Relaxed structures from a DFT study of one Pt atom on free-standing monolayer 1T-HfSe2 with one Se vacancy in the upper face

They can include metastable forms and reference structures, such as a clean host or a free molecule. Learned potentials proposed many of the starting structures, and made any amorphous part.

A slab (Hf16PtSe31), relaxed in r2SCAN+rVV10:
48
Lattice="15.019 0 0 -7.5095 13.0068 0 0 0 17" pbc="T T F"
Se -0.003 2.22 6.857
Se -5.592 11.9 6.857
Se 5.586 11.9 6.857
Se 3.796 2.194 6.971
Se 7.507 2.18 7.043
Se 11.219 2.194 6.972
Se -1.904 5.425 6.989
Se 1.898 5.425 6.988
Se 5.64 5.415 7.042
Se 9.374 5.415 7.043
Se 7.507 8.623 6.971
Se -3.766 8.65 6.988
Se -0.002 8.672 6.997
Se 3.761 8.651 6.988
Se -1.865 11.943 6.988
Se 1.859 11.943 6.989
Hf 1.842 1.065 8.4
Hf 13.173 1.067 8.401
Hf 7.508 10.878 8.401
Hf 0 4.331 8.499
Hf -3.762 10.84 8.499
Hf 3.759 10.842 8.499
Hf 5.619 1.082 8.566
Hf 9.394 1.082 8.566
Hf 3.749 4.329 8.565
Hf 7.509 4.333 8.631
Hf 11.268 4.329 8.567
Hf -1.881 7.587 8.553
Hf 1.875 7.589 8.553
Hf 5.634 7.595 8.566
Hf 9.379 7.595 8.566
Hf -0.002 10.84 8.554
Pt -0.002 0.001 9.921
Se 3.675 0.001 10.057
Se 11.338 0.001 10.058
Se -1.842 3.188 10.058
Se 1.836 3.188 10.057
Se 5.609 3.242 10.143
Se 9.404 3.242 10.143
Se -3.749 6.509 10.121
Se -0.002 6.485 10.086
Se 3.745 6.51 10.121
Se 7.507 6.528 10.142
Se -5.673 9.823 10.057
Se -1.898 9.767 10.086
Se 1.893 9.767 10.086
Se 5.667 9.823 10.058
Se -0.003 12.998 10.121

A slab (Hf16PtSe31), relaxed in r2SCAN+rVV10:
48
Lattice="15.019 0 0 -7.5095 13.0068 0 0 0 17" pbc="T T F"
Se -0.002 2.454 6.788
Se -5.387 11.781 6.788
Se 5.383 11.781 6.788
Se 3.892 2.249 6.888
Se 11.122 2.25 6.888
Se 7.508 8.511 6.889
Se 7.507 2.203 7.067
Se 5.659 5.404 7.067
Se 9.356 5.405 7.067
Se -1.923 5.477 7.06
Se 1.918 5.477 7.059
Se -3.73 8.608 7.061
Se 3.726 8.608 7.06
Se -0.003 8.673 7.09
Se -1.81 11.933 7.06
Se 1.806 11.933 7.06
Pt 15.017 0.001 7.505
Hf 2.098 1.214 8.374
Hf 12.917 1.214 8.374
Hf 7.507 10.583 8.375
Hf -0.002 4.335 8.515
Hf -3.76 10.841 8.517
Hf 3.755 10.841 8.516
Hf 5.676 1.068 8.604
Hf 9.339 1.068 8.604
Hf 3.761 4.386 8.603
Hf 11.254 4.385 8.604
Hf 5.592 7.557 8.605
Hf 9.422 7.556 8.605
Hf 7.507 4.336 8.711
Hf -1.858 7.602 8.672
Hf 1.853 7.601 8.672
Hf -0.002 10.815 8.672
Se 3.68 0.026 10.078
Se 11.335 0.026 10.078
Se 1.86 3.178 10.078
Se 13.155 3.178 10.078
Se 5.687 9.807 10.079
Se 9.328 9.807 10.079
Se 7.507 0.024 10.211
Se 5.605 3.239 10.176
Se 9.41 3.238 10.176
Se -0.002 6.46 10.186
Se 3.772 6.493 10.212
Se 7.507 6.533 10.177
Se 11.243 6.493 10.212
Se -1.918 9.779 10.186
Se 1.914 9.779 10.186

A slab (Hf16Se31), relaxed in r2SCAN+rVV10:
47
Lattice="15.019 0 0 -7.5095 13.0068 0 0 0 17" pbc="T T F"
Se 3.923 2.306 6.818
Se 11.087 2.307 6.818
Se 7.505 8.511 6.817
Se -0.005 2.138 7.021
Se 7.505 2.23 7.01
Se 5.648 5.447 7.009
Se 9.362 5.447 7.01
Se -1.894 5.462 6.984
Se 1.884 5.462 6.984
Se -3.762 8.699 6.983
Se -0.005 8.71 6.953
Se 3.753 8.698 6.983
Se -5.697 11.997 7.021
Se -1.873 11.97 6.984
Se 1.864 11.97 6.984
Se 5.688 11.997 7.021
Hf 2.169 1.294 8.254
Hf 12.841 1.294 8.254
Hf 7.505 10.536 8.254
Hf -0.005 4.391 8.514
Hf -1.874 7.631 8.526
Hf 1.865 7.631 8.526
Hf -3.745 10.87 8.514
Hf -0.005 10.869 8.527
Hf 3.736 10.87 8.514
Hf 5.706 1.113 8.581
Hf 9.304 1.113 8.581
Hf 3.781 4.448 8.58
Hf 7.505 4.375 8.632
Hf 11.229 4.448 8.581
Hf 5.58 7.564 8.58
Hf 9.43 7.564 8.58
Se 3.672 0.078 10.017
Se 11.338 0.078 10.017
Se 1.867 3.203 10.017
Se 13.142 3.203 10.017
Se 5.7 9.842 10.017
Se 9.309 9.842 10.017
Se 5.618 3.285 10.131
Se 9.392 3.285 10.131
Se -0.005 6.523 10.09
Se 7.505 6.554 10.131
Se -1.899 9.804 10.09
Se 1.889 9.804 10.09
Se 7.505 0.022 10.183
Se -3.745 6.551 10.183
Se 3.736 6.551 10.183
